Relaxed crystal structures

Zr2Ge3Si (Pmma), relaxed in r2SCAN:
{"group": "Pmma", "cell": {"a": 3.742, "b": 3.772, "c": 15.192}, "sites": [["Zr", "2e", 0.25, 0, 0.1082], ["Zr", "2f", 0.25, 0.5, 0.6081], ["Ge", "2e", 0.25, 0, 0.4423], ["Ge", "2e", 0.25, 0, 0.7496], ["Ge", "2f", 0.25, 0.5, 0.9423], ["Si", "2f", 0.25, 0.5, 0.2498]]}

Zr2SnGe3 (Pmma), relaxed in r2SCAN:
{"group": "Pmma", "cell": {"a": 3.857, "b": 3.911, "c": 15.429}, "sites": [["Zr", "2e", 0.25, 0, 0.1017], ["Zr", "2f", 0.25, 0.5, 0.6007], ["Ge", "2e", 0.25, 0, 0.4425], ["Ge", "2e", 0.25, 0, 0.7499], ["Ge", "2f", 0.25, 0.5, 0.9425], ["Sn", "2f", 0.25, 0.5, 0.2499]]}

Hf2Ge3Si (Pmma), relaxed in r2SCAN:
{"group": "Pmma", "cell": {"a": 3.718, "b": 3.746, "c": 14.998}, "sites": [["Hf", "2e", 0.25, 0, 0.1085], ["Hf", "2f", 0.25, 0.5, 0.6083], ["Ge", "2e", 0.25, 0, 0.4406], ["Ge", "2e", 0.25, 0, 0.7497], ["Ge", "2f", 0.25, 0.5, 0.9406], ["Si", "2f", 0.25, 0.5, 0.2499]]}

Ti2Sn3Si (Pmma), relaxed in r2SCAN:
{"group": "Pmma", "cell": {"a": 3.993, "b": 3.855, "c": 15.26}, "sites": [["Ti", "2e", 0.25, 0, 0.1121], ["Ti", "2f", 0.25, 0.5, 0.6119], ["Sn", "2e", 0.25, 0, 0.4313], ["Sn", "2e", 0.25, 0, 0.7501], ["Sn", "2f", 0.25, 0.5, 0.9314], ["Si", "2f", 0.25, 0.5, 0.2484]]}

Zr2Sn3Si (Pmma), relaxed in r2SCAN:
{"group": "Pmma", "cell": {"a": 4.079, "b": 4.022, "c": 15.821}, "sites": [["Zr", "2e", 0.25, 0, 0.11], ["Zr", "2f", 0.25, 0.5, 0.6105], ["Sn", "2e", 0.25, 0, 0.434], ["Sn", "2e", 0.25, 0, 0.7502], ["Sn", "2f", 0.25, 0.5, 0.934], ["Si", "2f", 0.25, 0.5, 0.2493]]}

ZrSnGe (Cmcm), relaxed in r2SCAN:
{"group": "Cmcm", "cell": {"a": 3.969, "b": 15.714, "c": 4.035}, "sites": [["Zr", "4c", 0, 0.1145, 0.25], ["Sn", "4c", 0, 0.4337, 0.25], ["Ge", "4c", 0, 0.7498, 0.25]]}
